Relaxed structures from a DFT study of the reaction O-SiH(NMe2)2* + O → O-Si(NMe2)2* + OH (hydrogen abstraction by a radical; following O-H* + SiH(NMe2)3 → O-SiH(NMe2)2* + HNMe2; the grafted Si is bonded to one O of the surface) on α-cristobalite SiO2(101) with 4.9 single silanols per nm²

They can include metastable forms and reference structures, such as a clean host or a free molecule. Learned potentials proposed many of the starting structures, and made any amorphous part.

A slab (C4H27N2O64Si33, net moment 1 μB), relaxed in r2SCAN+rVV10 with the first 40 atoms held:
130
Lattice="12.8567 0 0 -2.0524 12.6918 0 0 0 25" pbc="T T F"
H 7.08 2.814 6
H 3.353 5.987 6
H -0.375 9.16 6
H 8.755 12.333 6
H 1.73 0.184 6.474
H 10.859 3.357 6.474
H 7.132 6.53 6.474
H 3.405 9.703 6.474
O 5.86 1.102 7.332
O 2.133 4.275 7.332
O 11.262 7.448 7.332
O 7.535 10.621 7.332
Si 6.589 2.542 7.355
Si 2.862 5.715 7.355
Si -0.866 8.888 7.355
Si 8.264 12.061 7.355
Si 2.254 0.295 7.843
O 9.267 0.518 7.774
Si 11.383 3.467 7.843
O 5.539 3.691 7.774
Si 7.656 6.64 7.843
O 1.812 6.864 7.774
Si 3.929 9.813 7.843
O 10.941 10.037 7.774
O 0 2.816 7.898
O 9.129 5.989 7.898
O 5.402 9.162 7.898
O 1.675 12.335 7.898
Si 5.232 0.017 8.345
O 2.383 1.84 8.29
Si 1.505 3.19 8.345
O 11.512 5.013 8.29
Si 10.634 6.363 8.345
O 7.785 8.186 8.29
Si 6.907 9.536 8.345
O 4.058 11.358 8.29
O 7.806 2.577 8.414
O 4.078 5.75 8.414
O 0.351 8.923 8.414
O 9.481 12.096 8.414
Si 1.651 8.063 8.849
Si 9.104 1.718 8.858
O 10.407 2.674 8.863
Si 5.379 4.891 8.851
O 6.679 5.85 8.862
O 2.951 9.022 8.864
Si 10.786 11.238 8.856
O -0.776 12.2 8.862
O 5.222 0.717 9.787
O 1.524 3.832 9.826
O 10.648 7.008 9.823
O 6.887 10.186 9.825
O 5.198 4.304 10.344
O 1.46 7.46 10.335
O 8.919 1.154 10.366
O 10.654 10.656 10.361
Si 4.541 0.531 11.226
O -0.001 2.245 11.256
Si 0.831 3.636 11.264
O 9.152 5.402 11.262
Si 9.962 6.806 11.264
O 5.434 8.599 11.327
Si 6.235 10.005 11.29
O 1.729 11.79 11.25
O 3.52 1.732 11.551
O -0.159 4.879 11.563
O 8.97 8.041 11.578
O 5.232 11.23 11.622
Si 9.37 1.394 11.908
Si 5.647 4.562 11.88
Si 1.928 7.721 11.862
Si -1.759 10.921 11.902
O 2.061 9.303 12.141
O 10.836 0.789 12.195
O 9.489 2.968 12.246
O 7.111 3.952 12.179
O 5.776 6.138 12.19
O 3.385 7.1 12.152
O -1.687 12.502 12.21
O 5.747 0.614 12.294
O -0.28 10.367 12.25
Si 12.387 1.177 12.388
O 1.963 3.647 12.421
Si 8.657 4.343 12.392
O 11.117 6.823 12.399
Si 4.929 7.495 12.407
O 7.433 10.037 12.379
Si 1.295 10.7 12.37
Si -0.402 5.975 12.731
Si 8.744 9.16 12.733
Si 4.949 12.379 12.729
Si 3.308 2.806 12.758
O 4.574 3.816 12.832
O 0.851 6.995 12.833
O 10.03 10.14 12.837
O 8.307 0.634 12.873
O 1.753 11.291 13.804
O -0.197 1.825 13.859
O 8.903 5.006 13.862
O 5.111 8.06 13.915
O -0.732 5.23 14.142
O 8.394 8.433 14.147
O 4.464 11.711 14.12
H 0.718 1.765 14.172
O 3.014 2.063 14.16
H 9.817 4.98 14.177
H 6.011 8.264 14.2
H -0.318 4.375 14.303
H 8.743 7.548 14.294
H 3.663 1.406 14.539
Si 2.992 11.555 14.842
H -0.798 12.153 14.871
H 6.464 1.44 14.999
H 1.456 9.127 15.084
H 2.944 8.219 15.416
N 4.721 0.403 15.589
C 5.782 1.378 15.844
C 2.284 9.015 15.782
N 2.996 10.271 15.937
H 5.337 2.368 15.989
H 0.9 12.354 16.47
C 3.758 0.362 16.696
H 6.363 1.134 16.743
H 1.868 8.699 16.746
H 4.816 9.459 16.651
H 3.318 1.353 16.839
C 4.062 10.209 16.92
H 4.568 11.174 17.002
H 4.23 0.05 17.636
H 3.663 9.953 17.909

A slab (C4H27N2O64Si33, net moment 1 μB), relaxed in r2SCAN+rVV10 with the first 40 atoms held:
130
Lattice="12.8567 0 0 -2.0524 12.6918 0 0 0 25" pbc="T T F"
H 7.08 2.814 6
H 3.353 5.987 6
H -0.375 9.16 6
H 8.755 12.333 6
H 1.73 0.184 6.474
H 10.859 3.357 6.474
H 7.132 6.53 6.474
H 3.405 9.703 6.474
O 5.86 1.102 7.332
O 2.133 4.275 7.332
O 11.262 7.448 7.332
O 7.535 10.621 7.332
Si 6.589 2.542 7.355
Si 2.862 5.715 7.355
Si -0.866 8.888 7.355
Si 8.264 12.061 7.355
Si 2.254 0.295 7.843
O 9.267 0.518 7.774
Si 11.383 3.467 7.843
O 5.539 3.691 7.774
Si 7.656 6.64 7.843
O 1.812 6.864 7.774
Si 3.929 9.813 7.843
O 10.941 10.037 7.774
O 0 2.816 7.898
O 9.129 5.989 7.898
O 5.402 9.162 7.898
O 1.675 12.335 7.898
Si 5.232 0.017 8.345
O 2.383 1.84 8.29
Si 1.505 3.19 8.345
O 11.512 5.013 8.29
Si 10.634 6.363 8.345
O 7.785 8.186 8.29
Si 6.907 9.536 8.345
O 4.058 11.358 8.29
O 7.806 2.577 8.414
O 4.078 5.75 8.414
O 0.351 8.923 8.414
O 9.481 12.096 8.414
Si 1.651 8.063 8.848
Si 9.104 1.718 8.859
O 10.406 2.674 8.863
Si 5.379 4.891 8.851
O 6.679 5.85 8.862
O 2.951 9.022 8.864
Si 10.786 11.237 8.855
O -0.776 12.2 8.862
O 5.223 0.718 9.787
O 1.522 3.831 9.826
O 10.649 7.01 9.822
O 6.886 10.187 9.825
O 5.2 4.304 10.344
O 1.46 7.459 10.334
O 8.921 1.153 10.367
O 10.654 10.651 10.359
Si 4.541 0.534 11.226
O -0.003 2.25 11.265
Si 0.831 3.639 11.267
O 9.155 5.404 11.261
Si 9.962 6.809 11.263
O 5.433 8.603 11.328
Si 6.235 10.008 11.291
O 1.726 11.795 11.252
O 3.522 1.738 11.547
O -0.156 4.884 11.567
O 8.969 8.042 11.576
O 5.232 11.233 11.624
Si 9.372 1.394 11.909
Si 5.649 4.564 11.879
Si 1.93 7.723 11.86
Si -1.759 10.919 11.898
O 2.065 9.306 12.134
O 10.836 0.788 12.2
O 9.491 2.969 12.245
O 7.113 3.954 12.179
O 5.778 6.141 12.188
O 3.386 7.101 12.151
O -0.28 10.364 12.247
O -1.685 12.501 12.199
O 5.746 0.618 12.294
Si 12.389 1.174 12.391
O 1.964 3.65 12.422
Si 8.659 4.344 12.391
O 11.117 6.828 12.398
Si 4.929 7.497 12.406
O 7.433 10.039 12.379
Si 1.295 10.7 12.367
Si -0.401 5.983 12.732
Si 8.744 9.161 12.732
Si 4.948 12.383 12.73
Si 3.311 2.809 12.756
O 4.576 3.82 12.832
O 0.852 7.003 12.833
O 10.03 10.141 12.835
O 8.307 0.637 12.875
O 1.75 11.285 13.804
O -0.19 1.808 13.867
O 8.907 5.007 13.861
O 5.109 8.06 13.915
O -0.735 5.244 14.146
O 8.396 8.433 14.146
O 4.463 11.716 14.122
H 0.728 1.759 14.169
O 3.019 2.063 14.157
H 9.821 4.981 14.176
H 6.008 8.265 14.201
H -0.297 4.406 14.327
H 8.744 7.547 14.291
H 3.672 1.408 14.534
Si 2.989 11.551 14.841
H -0.89 12.02 14.856
H 6.484 1.412 15.077
H 1.463 9.117 15.078
H 2.945 8.207 15.429
N 4.705 0.395 15.588
C 2.286 9.009 15.784
C 5.767 1.355 15.894
N 3.002 10.262 15.931
H 5.329 2.349 16.027
H 0.842 12.36 16.389
C 3.707 0.343 16.663
H 1.862 8.703 16.747
H 4.817 9.445 16.653
H 6.307 1.098 16.814
H 3.282 1.339 16.819
C 4.068 10.202 16.915
H 4.581 11.164 16.988
H 2.087 12.686 17.609
H 3.668 9.958 17.906

A slab (C4H27N2O64Si33, net moment 1 μB), relaxed in r2SCAN+rVV10 with the first 40 atoms held:
130
Lattice="12.8567 0 0 -2.0524 12.6918 0 0 0 25" pbc="T T F"
H 7.08 2.814 6
H 3.353 5.987 6
H -0.375 9.16 6
H 8.755 12.333 6
H 1.73 0.184 6.474
H 10.859 3.357 6.474
H 7.132 6.53 6.474
H 3.405 9.703 6.474
O 5.86 1.102 7.332
O 2.133 4.275 7.332
O 11.262 7.448 7.332
O 7.535 10.621 7.332
Si 6.589 2.542 7.355
Si 2.862 5.715 7.355
Si -0.866 8.888 7.355
Si 8.264 12.061 7.355
Si 2.254 0.295 7.843
O 9.267 0.518 7.774
Si 11.383 3.467 7.843
O 5.539 3.691 7.774
Si 7.656 6.64 7.843
O 1.812 6.864 7.774
Si 3.929 9.813 7.843
O 10.941 10.037 7.774
O 0 2.816 7.898
O 9.129 5.989 7.898
O 5.402 9.162 7.898
O 1.675 12.335 7.898
Si 5.232 0.017 8.345
O 2.383 1.84 8.29
Si 1.505 3.19 8.345
O 11.512 5.013 8.29
Si 10.634 6.363 8.345
O 7.785 8.186 8.29
Si 6.907 9.536 8.345
O 4.058 11.358 8.29
O 7.806 2.577 8.414
O 4.078 5.75 8.414
O 0.351 8.923 8.414
O 9.481 12.096 8.414
Si 1.65 8.063 8.848
Si 9.104 1.718 8.859
O 10.407 2.674 8.863
Si 5.379 4.891 8.851
O 6.679 5.85 8.862
O 2.951 9.022 8.864
Si 10.785 11.238 8.855
O -0.776 12.2 8.862
O 5.223 0.718 9.786
O 1.524 3.83 9.827
O 10.65 7.009 9.822
O 6.887 10.184 9.826
O 5.199 4.305 10.345
O 1.457 7.46 10.334
O 8.922 1.154 10.368
O 10.652 10.654 10.36
Si 4.543 0.529 11.226
O 1.733 11.786 11.248
O 0.005 2.241 11.261
Si 0.834 3.633 11.267
O 9.156 5.399 11.258
Si 9.963 6.804 11.262
O 5.435 8.599 11.331
Si 6.237 10.003 11.292
O 3.521 1.729 11.552
O -0.157 4.874 11.568
O 8.97 8.036 11.578
O 5.235 11.23 11.625
Si 9.374 1.393 11.91
Si 5.649 4.561 11.88
Si 1.929 7.718 11.86
Si -1.758 10.916 11.9
O 3.385 7.094 12.145
O 2.066 9.299 12.141
O 10.839 0.787 12.198
O 9.493 2.967 12.249
O 7.114 3.951 12.176
O 5.778 6.137 12.193
O -0.278 10.36 12.242
O -1.684 12.496 12.211
O 5.749 0.614 12.293
Si 12.392 1.172 12.391
O 1.967 3.644 12.423
Si 8.66 4.343 12.39
O 11.118 6.821 12.398
Si 4.927 7.492 12.407
O 7.435 10.035 12.38
Si 1.296 10.695 12.365
Si -0.401 5.974 12.732
Si 8.746 9.155 12.733
Si 4.952 12.381 12.73
Si 3.313 2.803 12.759
O 4.578 3.813 12.832
O 0.853 6.994 12.832
O 10.033 10.135 12.836
O 8.31 0.634 12.875
O 1.747 11.288 13.801
O -0.191 1.814 13.865
O 8.905 5.01 13.858
O 5.098 8.056 13.917
O -0.734 5.234 14.146
O 8.4 8.428 14.148
O 4.467 11.716 14.123
H 0.728 1.766 14.169
O 3.022 2.06 14.162
H 9.818 4.983 14.175
H 5.994 8.267 14.206
H -0.313 4.384 14.313
H 8.736 7.536 14.286
H 3.673 1.403 14.54
Si 2.992 11.54 14.834
H -0.921 11.936 14.893
H 6.475 1.412 15.09
H 1.372 9.182 15.131
H 2.81 8.184 15.416
N 4.701 0.381 15.589
C 2.219 9.026 15.797
C 5.767 1.332 15.913
N 3.021 10.232 15.898
H 5.331 2.321 16.078
H 0.843 12.326 16.385
H 4.791 9.278 16.547
C 3.705 0.312 16.665
H 6.317 1.048 16.819
H 3.275 1.303 16.833
H 1.825 8.749 16.781
C 4.128 10.107 16.828
H 4.728 11.02 16.842
H 2.09 12.647 17.606
H 3.767 9.923 17.847
